Relaxed structures: Cmcm Sr2Ta2O7(010) on P-4m2 InGaAs2(001) [zincblende (100)]

3 cells of Sr2Ta2O7(010) on 4 of InGaAs2(001), with [001] along [110]; the film is strained by +2.6% and −1.6% in the plane and −0.2% along its normal. The learned potential PET-MAD placed the film on the substrate, for up to three pairs of terminations. DFT then relaxed up to 6 Å on each side of the interface, with the rest of the substrate held and the rest of the film rigid, and the same atoms of each slab alone.

The interface (32 As, 16 Ga, 16 In, 84 O, 24 Sr and 24 Ta atoms), relaxed in r2SCAN+rVV10:
196
Lattice="4.1287 4.1287 0 -8.2574 8.2574 0 0 0 64" pbc="T T F"
As -2.066 3.893 7.729
As 2.06 4.356 7.728
Ga -2.064 6.188 7.697
As -6.194 8.022 7.729
As -2.068 8.484 7.728
Ga -6.193 10.317 7.697
In -0.003 4.122 9.419
In 4.126 4.124 9.416
In -4.131 8.251 9.419
In -0.003 8.253 9.416
As -0.003 2.058 11.037
As -4.132 6.186 11.037
As 0.005 6.189 11.038
As -4.124 10.318 11.038
Ga -2.064 2.064 12.391
Ga 2.064 2.064 12.391
Ga -6.193 6.193 12.391
Ga -2.064 6.193 12.391
As -2.064 4.129 13.754
As 2.064 4.129 13.754
As -6.193 8.257 13.754
As -2.064 8.257 13.754
In 0 0 15.355
In -4.129 4.129 15.355
In 0 4.129 15.355
In -4.129 8.257 15.355
As 0 2.064 16.957
As -4.129 6.193 16.957
As 0 6.193 16.957
As -4.129 10.322 16.957
Ga -2.064 2.064 18.32
Ga 2.064 2.064 18.32
Ga -6.193 6.193 18.32
Ga -2.064 6.193 18.32
As -2.064 4.129 19.683
As 2.064 4.129 19.683
As -6.193 8.257 19.683
As -2.064 8.257 19.683
In 0 0 21.284
In -4.129 4.129 21.284
In 0 4.129 21.284
In -4.129 8.257 21.284
As 0 2.064 22.886
As -4.129 6.193 22.886
As 0 6.193 22.886
As -4.129 10.322 22.886
Ga -2.064 2.064 24.249
Ga 2.064 2.064 24.249
Ga -6.193 6.193 24.249
Ga -2.064 6.193 24.249
As -2.03 4.135 25.581
As 2.094 4.131 25.628
As -6.226 8.256 25.628
As -2.102 8.252 25.582
In -4.13 4.13 27.101
In 0.022 4.172 27.209
In -4.154 8.215 27.21
In 4.126 4.13 27.3
As -3.925 6.118 28.816
As -0.212 6.268 28.816
As 0.114 2.132 28.875
As -4.251 10.257 28.874
Ga -2.129 2.536 29.547
Ga -2.009 9.857 29.548
O -2.033 3.516 31.283
O -2.108 8.882 31.285
Sr -2.069 6.207 31.361
Sr 0.541 3.216 31.752
O 2.951 3.296 31.758
O -7.088 9.109 31.762
Sr -4.678 9.19 31.761
O 0.266 5.639 31.964
O -4.409 6.763 31.961
Ta -0.006 0.01 32.876
Ta -5.452 5.583 32.867
Ta 1.312 6.823 32.865
O -0.009 8.264 33.13
O -1.194 1.609 33.173
O -2.95 10.791 33.173
O -1.721 3.917 34.395
O -2.43 8.479 34.395
O 3.044 3.203 34.55
O 0.478 5.94 34.614
O -4.628 6.456 34.613
O -7.197 9.19 34.554
Ta 2.054 2.071 35.711
Ta -0.69 4.839 35.693
Ta -3.457 7.562 35.695
Sr -1.347 1.407 35.805
Sr -4.132 4.14 35.799
Sr -2.797 10.999 35.806
O 0.616 3.397 35.934
O -4.772 8.994 35.934
O -2.079 6.194 35.97
O 1.021 1.033 37.214
O 3.08 3.099 37.215
O -1.732 3.785 37.214
O 0.328 5.851 37.215
O -4.484 6.538 37.214
O -2.425 8.604 37.215
O 2.738 5.507 38.474
O -0.015 8.259 38.474
O -2.767 11.012 38.474
Sr 0.672 3.444 38.631
Sr -2.08 6.197 38.631
Sr -4.833 8.949 38.631
Ta 4.114 4.131 38.723
Ta 1.362 6.883 38.723
Ta -1.391 9.636 38.723
O 1.032 1.064 39.917
O -1.72 3.817 39.917
O 0.319 5.822 39.92
O -4.473 6.569 39.917
O -2.434 8.574 39.92
O -5.186 11.327 39.92
O 0.675 3.445 41.222
O -2.078 6.197 41.222
O -4.83 8.95 41.222
Ta 2.049 2.069 41.545
Ta -0.704 4.822 41.545
Ta -3.456 7.574 41.545
O 1.089 1.095 42.817
O 3.009 3.041 42.819
O -1.663 3.847 42.817
O 0.256 5.794 42.819
O -4.416 6.599 42.817
O -2.496 8.546 42.819
Sr 2.738 5.509 42.992
Sr -0.015 8.261 42.992
Sr -2.767 11.014 42.992
Sr 2.049 2.066 44.996
Sr -0.704 4.818 44.996
Sr -3.456 7.571 44.996
O -0.431 2.351 45.173
O 1.778 4.533 45.172
O -3.184 5.104 45.173
O -0.974 7.286 45.172
O -5.936 7.856 45.173
O -3.727 10.038 45.172
Ta 2.736 5.507 46.445
Ta -0.016 8.259 46.445
Ta -2.769 11.012 46.445
O 4.116 4.134 46.768
O 1.364 6.886 46.768
O -1.389 9.638 46.768
O -0.371 2.381 48.073
O 1.722 4.505 48.073
O -3.123 5.134 48.073
O -1.03 7.257 48.073
O -5.876 7.886 48.073
O -3.783 10.009 48.073
Ta 0.673 3.443 49.267
Ta -2.079 6.196 49.267
Ta -4.832 8.948 49.267
Sr 4.113 4.132 49.359
Sr 1.361 6.885 49.359
Sr -1.392 9.637 49.359
O 2.052 2.068 49.514
O -0.701 4.82 49.514
O -3.453 7.573 49.514
O -0.355 2.409 50.776
O 1.704 4.475 50.778
O -3.108 5.161 50.776
O -1.048 7.228 50.778
O -5.86 7.914 50.776
O -3.801 9.98 50.778
O 4.114 4.13 52.036
O 1.362 6.883 52.036
O -1.391 9.635 52.036
Sr 2.055 2.073 52.222
Sr -0.698 4.825 52.222
Sr -3.45 7.578 52.222
Ta 2.741 5.51 52.276
Ta -0.011 8.263 52.276
Ta -2.764 11.015 52.276
O -0.354 2.417 53.491
O 1.711 4.48 53.502
O -3.106 5.17 53.491
O -1.041 7.233 53.502
O -5.859 7.922 53.491
O -3.794 9.985 53.502
O 2.053 2.071 54.808
O -0.699 4.823 54.808
O -3.452 7.576 54.808
Ta 0.673 3.442 55.215
Ta -2.079 6.194 55.215
Ta -4.832 8.947 55.215
Sr 4.106 4.129 55.791
Sr 1.353 6.881 55.791
Sr -1.399 9.634 55.791
O -0.365 2.405 56.305
O 1.702 4.472 56.319
O -3.118 5.157 56.305
O -1.05 7.225 56.319
O -5.87 7.91 56.305
O -3.803 9.977 56.319

The strained slab of Cmcm Sr2Ta2O7(010) alone (84 O, 24 Sr and 24 Ta atoms), relaxed in r2SCAN+rVV10:
132
Lattice="4.1287 4.1287 0 -8.2574 8.2574 0 0 0 38.4" pbc="T T F"
O 0.778 0.795 6.825
O -1.975 3.546 6.823
O -4.73 6.301 6.824
O 2.851 2.869 7.061
O 0.098 5.622 7.062
O -2.653 8.373 7.061
Sr 0.384 3.154 7.409
Sr -2.369 5.906 7.401
Sr -5.12 8.66 7.412
Ta 3.934 3.952 8.041
Ta 1.182 6.705 8.041
Ta -1.571 9.457 8.041
O 2.683 5.453 8.443
O -0.067 8.208 8.442
O -2.824 10.956 8.443
O 1.068 1.084 9.658
O -1.684 3.836 9.658
O -4.44 6.592 9.658
O 3.135 3.152 9.856
O 0.383 5.905 9.856
O -2.368 8.656 9.856
Ta 2.031 2.048 10.973
Ta -0.722 4.8 10.973
Sr 2.72 5.49 11.03
Ta -3.475 7.553 10.973
Sr -0.032 8.242 11.03
Sr -2.785 10.994 11.03
O 0.652 3.422 11.207
O -2.101 6.173 11.207
O -4.851 8.928 11.207
O 1.016 1.029 12.472
O 3.076 3.095 12.473
O -1.736 3.781 12.472
O 0.323 5.848 12.473
O -4.488 6.534 12.472
O -2.429 8.6 12.473
O 2.733 5.503 13.732
O -0.019 8.255 13.732
O -2.772 11.008 13.732
Sr 0.668 3.441 13.888
Sr -2.085 6.193 13.888
Sr -4.837 8.945 13.888
Ta 4.11 4.127 13.981
Ta 1.357 6.88 13.981
Ta -1.395 9.632 13.981
O 1.028 1.061 15.175
O 3.067 3.065 15.177
O -1.725 3.813 15.175
O 0.314 5.818 15.177
O -4.477 6.566 15.175
O -2.438 8.57 15.177
O 0.67 3.441 16.48
O -2.082 6.194 16.48
O -4.835 8.946 16.48
Ta 2.045 2.065 16.803
Ta -0.708 4.818 16.803
Ta -3.46 7.57 16.803
O 1.085 1.091 18.075
O 3.004 3.038 18.077
O -1.668 3.843 18.075
O 0.252 5.79 18.077
O -4.42 6.596 18.075
O -2.501 8.542 18.077
Sr 2.733 5.505 18.25
Sr -0.019 8.258 18.25
Sr -2.772 11.01 18.25
Sr 2.044 2.062 20.254
Sr -0.708 4.814 20.254
Sr -3.461 7.567 20.254
O -0.436 2.348 20.431
O 1.774 4.53 20.429
O -3.188 5.1 20.431
O -0.979 7.282 20.429
O -5.941 7.853 20.431
O -3.731 10.035 20.429
Ta 2.732 5.503 21.703
Ta -0.021 8.255 21.703
Ta -2.773 11.008 21.703
O 4.112 4.13 22.025
O 1.359 6.882 22.025
O -1.393 9.635 22.025
O -0.375 2.377 23.33
O 1.718 4.501 23.331
O -3.128 5.13 23.33
O -1.035 7.253 23.331
O -5.88 7.882 23.33
O -3.787 10.006 23.331
Ta 0.669 3.44 24.524
Ta -2.084 6.192 24.524
Ta -4.836 8.944 24.524
Sr 4.109 4.129 24.617
Sr 1.356 6.881 24.617
Sr -1.396 9.633 24.617
O 2.047 2.064 24.771
O -0.705 4.816 24.771
O -3.458 7.569 24.771
O -0.36 2.405 26.034
O 1.7 4.471 26.035
O -3.112 5.158 26.034
O -1.053 7.224 26.035
O -5.865 7.91 26.034
O -3.805 9.976 26.035
O 4.11 4.127 27.294
O 1.357 6.879 27.294
O -1.395 9.632 27.294
Sr 2.05 2.069 27.479
Sr -0.702 4.822 27.479
Ta 2.737 5.507 27.533
Sr -3.455 7.574 27.479
Ta -0.016 8.259 27.533
Ta -2.768 11.011 27.533
O -0.358 2.414 28.748
O -3.111 5.166 28.748
O -5.863 7.918 28.748
O 1.707 4.476 28.759
O -1.046 7.229 28.759
O -3.798 9.981 28.759
O 2.049 2.067 30.066
O -0.703 4.819 30.066
O -3.456 7.572 30.066
Ta 0.669 3.438 30.473
Ta -2.084 6.19 30.473
Ta -4.836 8.943 30.473
Sr 4.101 4.125 31.049
Sr 1.349 6.877 31.049
Sr -1.404 9.63 31.049
O -0.37 2.401 31.562
O 1.698 4.469 31.577
O -3.122 5.153 31.562
O -1.054 7.221 31.577
O -5.875 7.906 31.562
O -3.807 9.974 31.577

The interface (32 As, 16 Ga, 16 In, 84 O, 24 Sr and 24 Ta atoms), relaxed in r2SCAN+rVV10:
196
Lattice="4.1287 4.1287 0 -8.2574 8.2574 0 0 0 64" pbc="T T F"
In 0 0.005 7.74
In -4.129 4.133 7.74
As 0.001 2.473 7.989
As 0.002 5.793 7.991
As -4.128 6.602 7.989
As -4.127 9.921 7.991
Ga -2.065 2.064 9.44
Ga 2.063 2.063 9.441
Ga -2.065 6.191 9.441
Ga -2.065 10.321 9.44
As -2.076 4.127 10.838
As 2.077 4.128 10.836
As -6.205 8.255 10.838
As -2.051 8.256 10.836
In 0 0 12.435
In -4.129 4.129 12.435
In 0 4.129 12.435
In -4.129 8.257 12.435
As 0 2.064 14.037
As -4.129 6.193 14.037
As 0 6.193 14.037
As -4.129 10.322 14.037
Ga -2.064 2.064 15.399
Ga 2.064 2.064 15.399
Ga -6.193 6.193 15.399
Ga -2.064 6.193 15.399
As -2.064 4.129 16.762
As 2.064 4.129 16.762
As -6.193 8.257 16.762
As -2.064 8.257 16.762
In 0 0 18.364
In -4.129 4.129 18.364
In 0 4.129 18.364
In -4.129 8.257 18.364
As 0 2.064 19.966
As -4.129 6.193 19.966
As 0 6.193 19.966
As -4.129 10.322 19.966
Ga -2.064 2.064 21.328
Ga 2.064 2.064 21.328
Ga -6.193 6.193 21.328
Ga -2.064 6.193 21.328
As -2.064 4.129 22.691
As 2.064 4.129 22.691
As -6.193 8.257 22.691
As -2.064 8.257 22.691
In 0 0 24.293
In -4.129 4.129 24.293
In 0 4.129 24.293
In -4.129 8.257 24.293
As 0.027 2.077 25.913
As -4.158 6.203 25.855
As 0.027 6.183 25.855
As -4.158 10.308 25.912
Ga -2.065 6.193 27.149
Ga -2.05 2.065 27.256
Ga -2.083 10.319 27.255
Ga 2.064 2.063 27.358
As -2.417 4.181 28.59
As -1.714 8.205 28.592
As 2.366 4.187 28.732
As -6.499 8.196 28.729
In -0.062 4.487 29.432
In -4.071 7.89 29.426
Sr -4.123 4.124 31.309
O 0.095 5.678 31.364
O -4.226 6.695 31.355
O 0.896 1.207 31.713
Sr -6.743 7.089 31.749
O -5.026 11.151 31.711
O -1.719 3.599 31.836
Sr 2.615 5.271 31.76
O -2.4 8.758 31.847
Ta -0.727 4.766 32.838
Ta -3.403 7.595 32.839
Ta -6.193 10.308 32.838
O 0.886 3.651 33.139
O -2.076 6.17 33.139
O -5.016 8.708 33.141
O 0.339 5.932 34.398
O -4.485 6.421 34.395
O 0.98 1.118 34.513
O -5.119 11.235 34.514
O -1.591 3.821 34.558
O -2.546 8.523 34.562
Ta -2.747 2.75 35.668
Ta -1.39 9.604 35.668
Ta -4.133 12.37 35.682
Sr 0.723 3.451 35.771
Sr -2.067 6.178 35.769
Sr -4.855 8.907 35.772
O 2.688 5.436 35.911
O -6.832 6.911 35.912
O -0.005 8.24 35.934
O -1.73 3.766 37.186
O 0.34 5.828 37.184
O -4.482 6.518 37.186
O -2.413 8.581 37.184
O -7.235 9.271 37.186
O -5.165 11.333 37.184
O 0.68 3.421 38.445
O -2.072 6.173 38.445
O -4.825 8.926 38.445
Sr 2.743 5.487 38.601
Sr -0.009 8.24 38.601
Sr -2.762 10.992 38.601
Ta -0.696 4.798 38.694
Ta -3.448 7.55 38.694
Ta -6.201 10.303 38.694
O 3.103 3.108 39.888
O -1.739 3.736 39.89
O 0.351 5.86 39.888
O -4.491 6.489 39.89
O -2.402 8.612 39.888
O -7.244 9.241 39.89
O 2.746 5.488 41.193
O -0.007 8.24 41.193
O -2.759 10.993 41.193
Ta 1.368 6.865 41.516
Ta -1.385 9.617 41.516
Ta -4.137 12.37 41.516
O 0.951 0.956 42.79
O -1.801 3.708 42.79
O 0.408 5.89 42.788
O -4.553 6.46 42.79
O -2.345 8.643 42.788
O -5.097 11.395 42.788
Sr 0.68 3.423 42.962
Sr -2.072 6.176 42.962
Sr -4.825 8.928 42.962
Sr 1.367 6.861 44.967
Sr -1.385 9.614 44.967
Sr -4.137 12.366 44.967
O -0.279 2.448 45.142
O 1.64 4.394 45.144
O -3.032 5.2 45.142
O -1.113 7.147 45.144
O -5.784 7.953 45.142
O -3.865 9.899 45.144
Ta 0.679 3.421 46.416
Ta -2.074 6.173 46.416
Ta -4.826 8.926 46.416
O -0.694 4.8 46.738
O -3.446 7.553 46.738
O -6.199 10.305 46.738
O -0.335 2.419 48.044
O 1.7 4.424 48.043
O -3.088 5.171 48.044
O -1.052 7.177 48.043
O -5.84 7.924 48.044
O -3.805 9.929 48.043
Ta 2.744 5.486 49.237
Ta -0.008 8.239 49.237
Ta -2.76 10.991 49.237
Sr -0.697 4.799 49.33
Sr -3.449 7.551 49.33
Sr -6.202 10.304 49.33
O 1.37 6.863 49.484
O -1.382 9.616 49.484
O -4.135 12.368 49.484
O -0.353 2.389 50.748
O 1.716 4.452 50.747
O -3.106 5.142 50.748
O -1.037 7.204 50.747
O -5.858 7.894 50.748
O -3.789 9.957 50.747
O -0.696 4.797 52.007
O -3.448 7.55 52.007
O -6.201 10.302 52.007
Ta 0.684 3.425 52.246
Ta -2.069 6.177 52.246
Sr 1.374 6.868 52.192
Ta -4.821 8.93 52.246
Sr -1.379 9.621 52.192
Sr -4.131 12.373 52.192
O -0.346 2.395 53.472
O 1.718 4.46 53.461
O -3.099 5.147 53.472
O -1.035 7.213 53.461
O -5.851 7.9 53.472
O -3.787 9.965 53.461
O 1.372 6.866 54.779
O -1.38 9.619 54.779
O -4.133 12.371 54.779
Ta 2.744 5.485 55.186
Ta -0.008 8.237 55.186
Ta -2.761 10.99 55.186
Sr -0.704 4.795 55.762
Sr -3.457 7.548 55.762
Sr -6.209 10.3 55.762
O -0.355 2.387 56.29
O 1.706 4.448 56.275
O -3.107 5.139 56.29
O -1.046 7.2 56.275
O -5.86 7.892 56.29
O -3.799 9.953 56.275
